Relaxed point defects in CaTa2O4 (Pmm2)

Each is one defect in a periodic cell, named by the atoms that it adds and removes. Nearby atoms may have rearranged, and its site needn't be the most stable one. Unless it was free, the lattice is the bulk crystal's, which may come from another functional.

Ta in place of one Ca atom (Ca7O32Ta17, charge -3, atomic moments summing to 1.3 μB), loosely relaxed in r2SCAN:
56
Lattice="-5.8134 -5.9931 5.0287 5.8134 -5.9931 5.0287 -5.8134 5.9931 5.0287" pbc="T T T"
O -0.064 -1.714 1.623
Ca -2.916 0.022 3.224
O -4.342 -4.262 4.106
O -1.47 -4.341 4.154
O 1.431 -4.348 4.161
O 1.435 -1.66 4.167
O -4.324 -1.603 4.172
O -1.467 -1.634 4.174
O -4.404 1.667 4.172
O -4.364 4.314 4.152
Ta -2.924 -2.987 5.02
Ta -0.019 -2.987 4.99
Ta 2.883 -2.972 5.02
Ta -2.941 3.013 5.036
Ca -0.015 -5.985 5.114
Ca -5.842 -0.004 5.143
Ta -6.363 -5.245 6.272
O -2.775 -4.302 6.643
O -0.025 -1.666 6.637
O -5.838 1.71 6.643
O -2.918 -7.698 6.699
O -0.032 -7.653 6.672
O 2.881 -7.66 6.683
O -0.006 -4.287 6.652
O 2.85 -4.306 6.661
O -5.812 -1.736 6.663
O -2.967 -1.726 6.705
O -2.937 1.684 6.698
O -4.875 -5.445 7.324
Ta -4.426 -3.174 7.489
Ta -7.299 -2.972 7.518
Ta -1.456 -2.985 7.505
Ta 1.419 -2.974 7.509
Ta -7.284 3.007 7.503
Ta -4.397 3.006 7.504
Ca -2.939 -5.982 8.194
Ca -8.885 0.007 8.318
Ca -2.843 -0.032 8.294
O -1.498 -10.35 9.219
O -1.51 -7.609 9.196
O -1.447 -4.331 9.204
O -4.396 -1.657 9.169
O -1.506 -1.684 9.17
O -7.328 -4.313 9.275
O -7.286 -1.601 9.258
O -4.325 -4.316 9.371
Ta -0.019 -8.989 10
Ca -5.796 -5.967 10.036
Ta -5.838 -2.978 10.043
Ta -0.025 -2.935 10.019
Ta -2.919 -2.979 10.062
O -2.968 -7.629 11.683
O -5.837 -4.288 11.692
O -2.926 -4.288 11.734
Ta -7.279 -2.996 12.548
Ta -4.389 -2.961 12.536

Ta in place of one Ca atom (Ca7O32Ta17, charge -2, atomic moments summing to 2 μB), loosely relaxed in r2SCAN:
56
Lattice="-5.8134 -5.9931 5.0287 5.8134 -5.9931 5.0287 -5.8134 5.9931 5.0287" pbc="T T T"
O -0.019 -1.63 1.664
Ta 1.439 -2.965 2.493
Ca -2.847 0.002 3.201
O 4.214 -4.426 4.04
O -4.227 -1.537 4.13
O -4.287 -4.295 4.157
O -1.45 -4.338 4.189
O 1.406 -4.342 4.17
O -1.418 -1.619 4.183
O 1.453 -1.625 4.189
O -4.383 1.669 4.2
O -4.314 4.299 4.167
Ta -2.909 -2.959 5.042
Ta -0.009 -2.98 5.015
Ta 2.879 -3.021 5.037
Ca -5.767 -0.1 5.142
Ca -0.017 -5.982 5.172
Ta 5.066 -5.796 5.561
O -2.893 -7.67 6.71
O -0.01 -7.671 6.695
O 2.908 -7.684 6.702
O -2.848 -4.281 6.725
O -0.024 -4.272 6.691
O 2.79 -4.31 6.72
O -5.85 -1.827 6.656
O -2.91 -1.666 6.704
O 0.005 -1.67 6.679
O -5.808 1.721 6.659
O -2.936 1.704 6.681
O -5.64 -4.501 6.968
Ta -7.264 -3.081 7.536
Ta -4.345 -3.023 7.536
Ta -1.442 -2.954 7.544
Ta 1.432 -2.989 7.54
Ta -7.258 3.007 7.533
Ta 1.447 -8.953 7.561
Ca -2.922 -5.981 8.24
Ca -2.983 -0.005 8.235
Ca -8.825 -0.002 8.322
O -1.457 -7.709 9.247
O -1.435 -4.316 9.228
O -7.26 -1.651 9.21
O -4.387 -1.634 9.219
O -7.267 -4.361 9.26
O -4.32 -4.337 9.274
O -1.478 -1.585 9.25
Ta 0.008 -2.935 10.046
Ta -0.061 -9.257 10.087
Ta -8.717 -2.993 10.067
Ta -5.811 -2.988 10.058
Ta -2.901 -2.981 10.089
Ca -5.796 -5.977 10.182
O -2.897 -7.717 11.744
O -5.804 -4.283 11.713
O -2.905 -4.289 11.754
Ta -7.257 -3.005 12.556

Ta in place of one Ca atom (Ca7O32Ta17, charge -4, atomic moments summing to 0.7 μB), loosely relaxed in r2SCAN:
56
Lattice="-5.8134 -5.9931 5.0287 5.8134 -5.9931 5.0287 -5.8134 5.9931 5.0287" pbc="T T T"
O -0.066 -1.694 1.616
Ca -2.88 0.048 3.178
O -4.316 -4.263 4.086
O -1.467 -4.343 4.148
O 1.418 -4.345 4.156
O 1.433 -1.651 4.165
O -4.328 -1.619 4.174
O -1.478 -1.643 4.173
O -4.409 1.681 4.175
O -4.37 4.328 4.156
Ta -2.924 -2.991 5.023
Ta -0.029 -2.978 4.993
Ta 2.875 -2.971 5.025
Ta -2.949 3.026 5.041
Ca -0.017 -5.983 5.117
Ca -5.814 -0.02 5.135
Ta -6.282 -5.319 6.298
O -2.758 -4.306 6.644
O -0.037 -1.637 6.626
O -5.838 1.713 6.641
O -2.917 -7.687 6.709
O 2.876 -7.658 6.674
O -0.034 -7.649 6.676
O -0.014 -4.284 6.652
O 2.777 -4.284 6.658
O -5.82 -1.752 6.667
O -2.979 -1.723 6.708
O -2.947 1.689 6.701
O -4.805 -5.458 7.344
Ta -4.449 -3.188 7.481
Ta -7.292 -3.03 7.503
Ta -1.457 -2.974 7.508
Ta 1.399 -2.957 7.511
Ta -7.288 3.014 7.502
Ta -4.399 3.017 7.503
Ca -2.893 -5.978 8.217
Ca -8.876 0.001 8.313
Ca -2.857 -0.03 8.286
O -1.521 -10.359 9.217
O -1.5 -7.612 9.198
O -1.439 -4.333 9.208
O -4.399 -1.651 9.172
O -1.509 -1.667 9.178
O -7.287 -1.597 9.25
O -7.353 -4.304 9.319
O -4.323 -4.316 9.383
Ta -0.025 -9.034 10.031
Ca -5.819 -5.959 9.971
Ta -5.846 -2.975 10.045
Ta -0.027 -2.93 10.017
Ta -2.916 -2.977 10.06
O -2.964 -7.631 11.691
O -5.839 -4.29 11.689
O -2.92 -4.289 11.73
Ta -7.28 -2.999 12.549
Ta -4.389 -2.96 12.533

Ta in place of one O atom (Ca8O31Ta17, charge +1), loosely relaxed in r2SCAN:
56
Lattice="-5.8134 -5.9931 5.0287 5.8134 -5.9931 5.0287 -5.8134 5.9931 5.0287" pbc="T T T"
O 0.002 -1.45 1.592
Ta -1.444 -2.897 2.486
Ta 1.445 -2.898 2.486
Ca -3.035 -0.008 3.246
O -4.287 -4.331 4.133
O -1.418 -4.288 4.155
O 1.418 -4.289 4.155
O -4.374 -1.671 4.216
O -1.448 -1.594 4.193
O 1.449 -1.596 4.191
O -4.375 1.694 4.216
O -4.303 4.353 4.151
Ta -2.887 -2.979 5.026
Ta 0 -2.955 5.005
Ta 2.888 -2.98 5.025
Ta -5.813 -3.089 5.074
Ca 0.006 -5.974 5.204
Ca -5.811 0.004 5.209
Ca 0.014 -0.015 5.326
O -2.858 -1.657 6.646
O -0.001 -7.708 6.693
O -2.874 -7.646 6.686
O 2.874 -7.645 6.685
O -2.844 -4.277 6.702
O -0.001 -4.266 6.686
O 2.845 -4.278 6.7
O -5.813 -1.704 6.7
O -0.002 -1.686 6.734
O -2.935 1.737 6.692
O -5.814 1.804 6.678
Ta -1.453 -8.973 7.536
Ta 1.454 -8.973 7.536
Ta -5.817 -5.111 7.466
Ta -7.309 -2.962 7.511
Ta -4.316 -2.964 7.513
Ta -1.439 -2.981 7.529
Ta 1.439 -2.98 7.529
Ca -8.57 0.03 8.219
Ca -3.056 0.029 8.215
Ca -2.781 -6.003 8.273
O -1.528 -10.325 9.162
O -1.439 -7.664 9.244
O -7.189 -4.433 9.158
O -4.436 -4.433 9.159
O -1.437 -4.3 9.244
O -7.222 -1.644 9.244
O -4.405 -1.645 9.244
O -1.513 -1.639 9.179
Ta -0.001 -2.916 10.046
Ta -8.714 -2.977 10.066
Ta -5.813 -3.006 10.052
Ta -2.911 -2.977 10.066
O -2.957 -7.649 11.676
O -2.878 -4.256 11.722
O -5.814 -4.29 11.758
Ca -5.813 -5.985 14.435

Ta in place of one O atom (Ca8O31Ta17, charge +3), loosely relaxed in r2SCAN:
56
Lattice="-5.8134 -5.9931 5.0287 5.8134 -5.9931 5.0287 -5.8134 5.9931 5.0287" pbc="T T T"
O 0.009 -1.61 1.594
Ta -1.42 -2.926 2.478
Ta 1.475 -2.884 2.474
Ca -3.141 -0.031 3.042
O -1.481 -1.514 4.134
O -1.46 1.448 4.091
O -4.303 -4.33 4.182
O -1.374 -4.231 4.163
O 1.442 -4.192 4.186
O -4.369 -1.677 4.198
O -4.35 1.662 4.18
O -4.293 4.319 4.169
Ta -5.774 -3.034 5.016
Ta -2.855 -2.948 4.997
Ta 0.036 -2.821 4.99
Ta -5.778 3.014 5.006
Ta -2.876 2.954 5.025
Ca -0.055 -5.989 5.133
Ca -5.747 -0.009 5.334
Ca -1.331 -0.004 6.001
O -2.823 -7.699 6.616
O 2.884 -7.717 6.623
O -2.775 -4.261 6.589
O 2.897 -4.267 6.632
O 0.043 -4.216 6.616
O 0.038 -7.736 6.685
O -5.794 -4.481 6.679
O -5.78 -1.807 6.741
O -2.849 -1.63 6.741
O 0.039 -1.628 6.725
O -2.895 1.655 6.746
O -5.769 1.781 6.72
Ta -1.415 -8.994 7.549
Ta -7.258 -3.055 7.513
Ta -4.26 -3.095 7.505
Ta -1.383 -2.972 7.517
Ta 1.477 -2.961 7.509
Ca -2.388 -5.986 8.02
Ca -8.657 0.012 8.219
Ta -5.415 -5.445 8.474
Ca -3.071 0.009 8.54
O -4.408 -7.174 9.017
O -1.466 -10.315 9.224
O -1.355 -7.651 9.25
O -1.358 -4.335 9.227
O -7.197 -1.767 9.177
O -4.388 -1.789 9.211
O -1.461 -1.672 9.206
Ta -2.87 -8.898 10.061
Ta -5.773 -3.165 10.084
Ta -2.87 -3.081 10.066
O -2.83 -4.296 11.742
O -2.823 -7.689 11.752
O -5.825 -4.336 11.82
Ta -4.346 -3.034 12.552
Ca -5.771 -6.027 14.986

Ta in place of one O atom (Ca8O31Ta17, charge +5), loosely relaxed in r2SCAN:
56
Lattice="-5.8134 -5.9931 5.0287 5.8134 -5.9931 5.0287 -5.8134 5.9931 5.0287" pbc="T T T"
O 0.059 -1.438 1.656
Ta -1.41 -2.894 2.5
Ta 1.506 -2.906 2.486
Ca -3.294 0.014 3.023
O -1.363 -1.395 4.116
O -4.266 -4.302 4.171
O -1.376 -4.205 4.174
O 1.439 -4.188 4.188
O -4.361 -1.679 4.215
O -4.356 1.702 4.206
O -4.255 4.316 4.168
Ta -5.767 -3.033 4.998
Ta -2.857 -2.94 5.031
Ta 0.055 -2.839 5.003
Ta -5.756 3.058 5.002
Ca -0.121 -5.989 5.199
Ca -5.78 0.01 5.349
Ca -1.31 0.001 6.057
O -2.795 -7.7 6.649
O -2.799 -4.264 6.648
O 2.882 -4.262 6.628
O 0.049 -4.204 6.648
O 0.057 -7.758 6.662
O 2.905 -7.676 6.655
O -5.757 -4.53 6.658
O -5.768 -1.826 6.725
O -2.865 -1.656 6.747
O 0.044 -1.645 6.745
O -2.868 1.667 6.734
O -5.772 1.828 6.712
Ta -7.225 -3.089 7.505
Ta -4.303 -3.092 7.544
Ta -1.394 -2.979 7.536
Ta 1.48 -2.953 7.509
Ta -5.826 -5.931 8.121
Ca -2.611 -5.988 8.201
Ca -8.594 0.021 8.186
Ca -3.108 0.019 8.537
O -4.405 -7.395 9.078
O -7.141 -4.612 9.145
O -1.456 -10.3 9.206
O -1.364 -7.664 9.246
O -7.183 -1.791 9.192
O -4.384 -1.735 9.218
O -1.441 -1.643 9.2
O -1.378 -4.285 9.257
Ta -5.738 -3.133 10.043
Ta -2.871 -8.913 10.056
Ta -8.669 -3.037 10.062
Ta -2.842 -2.998 10.083
O -2.807 -4.244 11.726
O -2.807 -7.72 11.756
O -5.757 -4.327 11.762
Ta -4.32 -3.016 12.543
Ta -7.201 -2.998 12.559
Ca -5.734 -5.985 14.79

Ta in place of one O atom (Ca8O31Ta17, charge -1, atomic moments summing to 1.3 μB), loosely relaxed in r2SCAN:
56
Lattice="-5.8134 -5.9931 5.0287 5.8134 -5.9931 5.0287 -5.8134 5.9931 5.0287" pbc="T T T"
O -0.007 -1.576 1.699
Ta -1.443 -2.928 2.531
Ta 1.44 -2.93 2.531
Ca -2.939 0.046 3.289
O -4.249 -4.366 4.097
O -1.411 -4.303 4.213
O 1.402 -4.309 4.21
O -4.347 -1.663 4.233
O -1.467 -1.62 4.224
O 1.465 -1.625 4.225
O -4.4 1.724 4.238
O -4.313 4.424 4.167
Ta 0 -2.942 5.047
Ta -5.815 3.117 5.042
Ta -5.817 -3.151 5.063
Ta -2.902 -2.991 5.07
Ta 2.899 -3.005 5.068
Ca -5.826 -0.022 5.188
Ca 0.003 -5.965 5.295
O -0.003 -7.686 6.75
O -2.898 -7.636 6.747
O 2.9 -7.624 6.749
Ta -5.737 -5.358 6.728
O -2.798 -4.284 6.736
O 2.779 -4.31 6.728
O -0.006 -4.225 6.732
O -5.823 -1.793 6.694
O -2.901 -1.659 6.683
O 0.004 -1.57 6.711
O -2.955 1.741 6.726
O -5.818 1.779 6.691
Ta -7.253 -3.108 7.549
Ta -1.467 -8.967 7.558
Ta 1.469 -8.963 7.56
Ta -4.362 -3.034 7.563
Ta -1.447 -2.932 7.557
Ta 1.449 -2.944 7.556
Ca -8.481 -0.01 8.244
Ca -2.893 -5.946 8.295
Ca -3.137 0.002 8.253
O -1.555 -10.363 9.13
O -1.495 -1.558 9.204
O -1.475 -7.663 9.258
O -4.292 -4.305 9.336
O -1.421 -4.261 9.264
O -7.22 -1.633 9.292
O -4.41 -1.61 9.303
O -7.342 -4.311 9.365
Ca -5.812 -5.949 10.027
Ta -5.812 -2.987 10.091
Ta -8.731 -2.935 10.108
Ta -2.895 -2.927 10.107
O -2.899 -7.684 11.719
O -5.81 -4.336 11.747
O -2.861 -4.25 11.753
Ca -5.806 -5.935 13.524

Ta in place of one O atom (Ca8O31Ta17, charge -3, atomic moments summing to 1.3 μB), loosely relaxed in r2SCAN:
56
Lattice="-5.8134 -5.9931 5.0287 5.8134 -5.9931 5.0287 -5.8134 5.9931 5.0287" pbc="T T T"
O -0.003 -1.634 1.728
Ta -1.442 -2.965 2.559
Ta 1.436 -2.969 2.561
Ca -2.858 0.042 3.258
O -4.24 -4.388 4.119
O 4.231 -4.389 4.122
O -1.41 -4.342 4.237
O 1.401 -4.344 4.24
O -4.333 -1.671 4.245
O -4.321 4.4 4.204
O -1.469 -1.659 4.253
O 1.46 -1.661 4.251
O -4.398 1.699 4.258
Ta -5.816 -3.177 5.112
Ta -2.908 -3.017 5.1
Ta -0.004 -2.967 5.078
Ta 2.9 -3.018 5.098
Ta -5.816 3.08 5.069
Ca -5.819 -0.066 5.164
Ca 0 -5.991 5.318
Ta -5.824 -5.455 6.725
O 2.756 -4.313 6.747
O -5.817 -1.818 6.725
O -2.908 -1.691 6.719
O -0.004 -1.567 6.728
O -5.819 1.727 6.714
O -2.911 -7.666 6.778
O -0.006 -7.695 6.786
O 2.902 -7.661 6.776
O -2.766 -4.311 6.751
O -0.006 -4.263 6.756
O -2.957 1.705 6.755
Ta -1.468 -8.988 7.588
Ta 1.462 -8.986 7.588
Ta -7.245 -3.126 7.578
Ta -4.386 -3.124 7.582
Ta -1.44 -2.955 7.584
Ta 1.434 -2.955 7.583
Ca -2.973 -5.953 8.283
Ca -8.499 -0.041 8.279
Ca -3.14 -0.041 8.278
O -1.502 -1.595 9.232
O -1.488 -7.666 9.272
O -1.423 -4.293 9.287
O -7.229 -1.621 9.347
O -4.407 -1.62 9.346
O -7.358 -4.314 9.41
O -4.275 -4.312 9.41
Ca -5.816 -5.957 9.982
Ta -8.74 -2.954 10.139
Ta -5.817 -3 10.124
Ta -2.893 -2.952 10.14
O -2.914 -7.682 11.744
O -5.817 -4.359 11.777
O -2.863 -4.285 11.784
Ca -5.82 -5.941 13.63

Ta in place of one O atom (Ca8O31Ta17, charge +2, atomic moments summing to 0.7 μB), loosely relaxed in r2SCAN:
56
Lattice="-5.8134 -5.9931 5.0287 5.8134 -5.9931 5.0287 -5.8134 5.9931 5.0287" pbc="T T T"
O 0.008 -1.647 1.597
Ta 1.471 -2.911 2.473
Ca -3.079 -0.028 3.032
O -1.48 -1.538 4.122
O -1.457 1.49 4.083
O -4.315 -4.339 4.185
O -1.382 -4.251 4.162
O 1.444 -4.214 4.185
O -4.362 -1.671 4.186
O -4.343 1.656 4.167
O -4.31 4.326 4.172
Ta -5.778 -3.03 5.018
Ta -2.859 -2.952 4.991
Ta 0.033 -2.836 4.981
Ta -2.879 2.963 5.02
Ca -0.053 -5.982 5.135
Ca -5.74 -0.013 5.294
Ca -1.318 -0.002 5.96
O -2.837 -7.699 6.622
O 2.887 -7.731 6.62
O -2.783 -4.26 6.587
O 2.893 -4.256 6.632
O 0.039 -4.22 6.615
O 0.037 -7.711 6.706
O -5.831 -4.451 6.704
O -5.789 -1.784 6.728
O -2.842 -1.616 6.727
O 0.036 -1.626 6.715
O -2.89 1.648 6.737
O -5.771 1.754 6.706
Ta -1.421 -8.991 7.549
Ta -4.267 -3.081 7.491
Ta -7.257 -3.035 7.51
Ta -1.389 -2.97 7.514
Ta 1.472 -2.959 7.504
Ta -7.238 3.042 7.497
Ca -2.413 -5.989 8.034
Ca -8.678 0.009 8.225
Ca -3.048 0.002 8.525
Ta -5.292 -5.363 8.615
O -4.352 -7.297 9.06
O -1.466 -10.316 9.226
O -1.358 -7.647 9.241
O -1.349 -4.348 9.208
O -4.385 -1.767 9.208
O -7.218 -1.731 9.176
O -1.459 -1.676 9.208
Ta -2.897 -3.106 10.041
Ta 0.031 -2.99 10.028
Ca -11.591 -0.031 10.035
Ta -2.881 -8.894 10.051
Ta -5.786 -3.118 10.091
O -2.838 -7.678 11.746
O -2.844 -4.31 11.743
O -5.832 -4.325 11.816
Ta -4.348 -3.032 12.551

Ta in place of one O atom (Ca8O31Ta17, charge +4, atomic moments summing to 0.7 μB), loosely relaxed in r2SCAN:
56
Lattice="-5.8134 -5.9931 5.0287 5.8134 -5.9931 5.0287 -5.8134 5.9931 5.0287" pbc="T T T"
O 0.065 -1.451 1.641
Ta -1.406 -2.902 2.496
Ta 1.504 -2.919 2.49
Ca -3.228 0.016 3.047
O -1.347 -1.42 4.127
O -4.269 -4.306 4.169
O -1.385 -4.223 4.175
O 1.44 -4.212 4.19
O -4.354 -1.669 4.208
O -4.354 1.691 4.204
O -4.259 4.325 4.166
Ta -5.77 -3.026 4.998
Ta -2.857 -2.944 5.042
Ta 0.047 -2.865 5.018
Ta -5.758 3.054 5.004
Ca -0.107 -5.991 5.201
Ca -5.778 0.011 5.314
Ca -1.289 0.002 6.038
O -5.765 -4.515 6.649
O 2.899 -4.272 6.635
O 0.054 -7.755 6.655
O -2.803 -7.698 6.654
O 2.905 -7.673 6.656
O -2.824 -4.27 6.665
O 0.046 -4.218 6.658
O -5.776 -1.794 6.713
O 0.045 -1.652 6.742
O -2.868 -1.635 6.741
O -2.865 1.659 6.732
O -5.769 1.813 6.707
Ta -7.222 -3.069 7.518
Ta -4.317 -3.061 7.546
Ta -1.404 -2.979 7.534
Ta 1.489 -2.961 7.515
Ta -5.812 -5.941 8.096
Ca -2.65 -5.984 8.215
Ca -8.598 0.018 8.186
Ca -3.096 0.017 8.521
O -4.406 -7.437 9.106
O -7.153 -4.577 9.148
O -1.453 -10.306 9.203
O -1.373 -7.656 9.24
O -7.188 -1.766 9.197
O -4.383 -1.713 9.227
O -1.44 -1.636 9.198
O -1.383 -4.29 9.255
Ta -5.738 -3.128 10.032
Ta -2.875 -8.921 10.062
Ta -8.667 -3.033 10.061
Ta -2.846 -2.993 10.08
O -2.814 -7.705 11.746
O -2.812 -4.244 11.732
O -5.758 -4.327 11.763
Ta -4.323 -3.012 12.545
Ta -7.2 -2.997 12.56
Ca -5.732 -5.981 14.796

Ta in place of one O atom (Ca8O31Ta17, charge -2, atomic moments summing to 1.9 μB), loosely relaxed in r2SCAN:
56
Lattice="-5.8134 -5.9931 5.0287 5.8134 -5.9931 5.0287 -5.8134 5.9931 5.0287" pbc="T T T"
O -0.005 -1.637 1.726
Ta -1.445 -2.968 2.557
Ta 1.438 -2.971 2.557
Ca -2.883 0.034 3.269
O -4.245 -4.393 4.127
O 4.237 -4.394 4.128
O -1.411 -4.339 4.24
O 1.401 -4.341 4.241
O -4.338 -1.682 4.247
O -1.465 -1.653 4.247
O 1.455 -1.655 4.244
O -4.322 4.4 4.206
O -4.397 1.699 4.254
Ta -5.814 -3.199 5.11
Ta -2.904 -3.015 5.099
Ta -0.004 -2.968 5.074
Ta 2.894 -3.018 5.096
Ta -5.816 3.077 5.069
Ca -5.818 -0.065 5.175
Ca 0.001 -5.99 5.325
O -5.821 -1.809 6.714
O -2.899 -1.682 6.712
O -0.003 -1.583 6.737
O -5.82 1.729 6.713
O -2.907 -7.668 6.773
O -0.006 -7.706 6.784
O 2.898 -7.665 6.771
Ta -5.823 -5.431 6.784
O -2.78 -4.301 6.758
O -0.007 -4.25 6.759
O 2.765 -4.308 6.752
O -2.952 1.705 6.75
Ta -1.47 -8.993 7.589
Ta 1.462 -8.991 7.59
Ta -7.263 -3.087 7.581
Ta -4.371 -3.076 7.58
Ta -1.446 -2.953 7.583
Ta 1.44 -2.955 7.583
Ca -2.941 -5.962 8.296
Ca -8.495 -0.035 8.28
Ca -3.139 -0.032 8.281
O -1.5 -1.592 9.238
O -1.484 -7.68 9.276
O -1.426 -4.293 9.283
O -7.228 -1.625 9.342
O -4.409 -1.625 9.338
O -7.339 -4.325 9.377
O -4.294 -4.322 9.37
Ca -5.816 -5.969 10.032
Ta -8.734 -2.96 10.134
Ta -5.817 -3.002 10.117
Ta -2.9 -2.958 10.134
O -2.921 -7.679 11.738
O -5.816 -4.364 11.776
O -2.869 -4.286 11.78
Ca -5.818 -5.95 13.606

O in place of one Ca atom (Ca7O33Ta16, charge -2), loosely relaxed in r2SCAN:
56
Lattice="-5.8134 -5.9931 5.0287 5.8134 -5.9931 5.0287 -5.8134 5.9931 5.0287" pbc="T T T"
O 0.033 -1.675 1.691
Ca -2.956 -0.028 3.315
O -1.254 -4.223 3.934
O -4.507 -4.356 4.083
O 1.442 -4.359 4.211
O -4.366 -1.817 4.248
O -1.489 -1.734 4.217
O 1.44 -1.704 4.202
O -4.428 1.605 4.216
O -4.33 4.294 4.205
Ta 0.031 -3.011 5.021
Ta -2.931 2.925 5.048
Ta -2.833 -3.339 5.111
Ta 2.883 -3.032 5.059
O -2.628 -5.404 5.194
Ca -0.478 -5.985 5.293
Ca -4.322 -6.006 6.342
O -5.835 1.736 6.636
O -2.923 -7.761 6.721
O -0.059 -7.709 6.735
O 2.876 -4.36 6.733
O -0.016 -4.309 6.73
O -2.936 -1.781 6.709
O -5.844 -1.747 6.652
O -0.01 -1.715 6.688
O -2.925 1.627 6.729
O 2.855 -7.682 6.8
O -5.799 -4.316 6.764
O -3.026 -4.209 7.049
Ta -7.282 -3.058 7.54
Ta -7.2 3.065 7.479
Ta -1.469 -2.995 7.604
Ta 1.424 -3.036 7.552
Ta -4.36 2.957 7.553
Ta -4.405 -2.931 7.651
Ca -8.907 -0.039 8.197
Ca -2.871 -0.006 8.389
O -1.52 -10.33 9.217
O -7.265 -4.412 9.239
O -7.323 -1.738 9.19
O -1.492 -1.649 9.219
O -1.451 -7.759 9.261
O -4.408 -4.249 9.292
O -1.461 -4.234 9.287
O -4.433 -1.599 9.283
Ta -0.058 -9.103 10.037
Ta -0.011 -2.924 10.044
Ca -0.238 -6.003 10.132
Ta -5.861 -2.99 10.074
Ta -2.936 -2.951 10.117
Ca -5.68 -6.006 10.154
O -2.918 -7.743 11.744
O -5.843 -4.308 11.71
O -2.918 -4.252 11.77
Ta -7.307 -3.026 12.588
Ta -4.456 -3.01 12.572

O in place of one Ca atom (Ca7O33Ta16, charge -4), loosely relaxed in r2SCAN:
56
Lattice="-5.8134 -5.9931 5.0287 5.8134 -5.9931 5.0287 -5.8134 5.9931 5.0287" pbc="T T T"
O 0.033 -1.696 1.695
Ta -1.473 -2.915 2.497
Ca -2.959 -0.01 3.276
O -1.459 -4.17 4.105
O 1.373 -4.396 4.235
O -4.335 -4.288 4.217
O 1.433 -1.734 4.192
O -4.449 -1.614 4.207
O -1.447 -1.564 4.197
O -4.451 1.593 4.206
O -4.333 4.265 4.215
Ta -0.032 -2.982 5.03
Ta 2.87 -3.053 5.053
Ta -2.935 -2.916 5.064
Ta -2.934 2.891 5.063
O -2.403 -6 5.346
Ca -0.354 -6.002 5.285
Ca -4.192 -6.004 6.322
O -0.066 -7.749 6.721
O 2.842 -7.628 6.709
O 2.842 -4.38 6.708
O -5.78 -4.317 6.723
O -0.066 -4.258 6.718
O -5.912 -1.714 6.67
O 0.007 -1.673 6.698
O -2.944 -1.59 6.74
O -2.943 1.568 6.739
O -5.91 1.692 6.669
O -2.977 -7.892 6.79
O -2.977 -4.114 6.79
Ta -7.289 -3.098 7.526
Ta 1.413 -8.981 7.559
Ta 1.413 -3.026 7.558
Ta -4.409 -2.913 7.57
Ta -1.488 -2.936 7.567
Ta -4.408 2.892 7.568
Ca -8.749 -0.01 8.361
Ca -2.888 -0.012 8.438
O -7.28 -1.849 9.139
O -1.496 -10.366 9.232
O -1.483 -7.771 9.242
O -7.261 -4.45 9.226
O -4.38 -4.28 9.224
O -1.482 -4.238 9.242
O -1.496 -1.643 9.231
O -4.44 -1.619 9.265
Ta -0.031 -9.066 10.059
Ca -5.621 -6.003 10.146
Ca -0.279 -6.004 10.099
Ta -5.847 -3.033 10.063
Ta -2.942 -2.96 10.083
Ta -0.032 -2.942 10.061
O -5.805 -4.343 11.727
O -2.925 -7.749 11.759
O -2.924 -4.258 11.761
Ta -7.3 -3.08 12.596

O in place of one Ta atom (Ca8O33Ta15, charge -1), loosely relaxed in r2SCAN:
56
Lattice="-5.8134 -5.9931 5.0287 5.8134 -5.9931 5.0287 -5.8134 5.9931 5.0287" pbc="T T T"
O 0.009 -1.679 1.575
Ca -2.883 0.039 3.24
O 4.116 -4.46 3.839
O -4.206 -4.323 4.14
O 1.44 -4.331 4.142
O -4.205 -1.664 4.139
O 1.44 -1.659 4.142
O -4.325 1.674 4.102
O -4.326 4.322 4.102
O -1.398 -4.335 4.165
O -1.398 -1.655 4.166
Ta -2.833 -2.995 4.959
Ta 0.047 -2.995 4.982
Ta -2.91 2.998 4.966
Ca 0.038 -6.009 5.192
Ca -5.987 -5.393 5.21
Ca -5.988 -0.598 5.209
O -2.958 -7.702 6.592
O 0.038 -4.28 6.648
O -2.928 -4.242 6.634
O -2.928 -1.748 6.634
O 0.037 -1.71 6.648
O -5.804 1.682 6.604
O -2.957 1.712 6.592
O 2.953 -7.7 6.723
O 2.989 -4.319 6.662
O 0.039 -7.719 6.801
O -5.574 -4.464 7.174
O -5.573 -1.526 7.174
Ta -7.102 -2.995 7.542
Ta -1.424 -2.995 7.498
Ta 1.519 -2.995 7.464
Ta -7.19 2.998 7.489
Ta -4.403 2.998 7.453
Ta 1.563 -8.988 7.576
Ta -4.377 -2.995 7.706
Ca -3.078 -5.96 8.111
Ca -3.076 -0.032 8.112
Ca -8.697 -0.036 8.269
O -1.698 -7.524 8.868
O -1.444 -4.332 9.162
O -1.445 -1.658 9.163
O -7.227 -4.325 9.267
O -7.228 -1.665 9.267
O -4.29 -4.319 9.381
O -4.29 -1.673 9.382
Ta -2.823 -8.988 9.959
Ta 0.02 -2.995 9.974
Ta -2.83 -2.995 10.094
Ca -5.775 -5.975 10.221
Ta -5.786 -2.995 10.157
O -0.94 -8.987 10.629
O -2.826 -7.664 11.691
O -5.774 -4.265 11.83
O -2.861 -4.282 11.753
Ta -7.39 -2.995 12.519
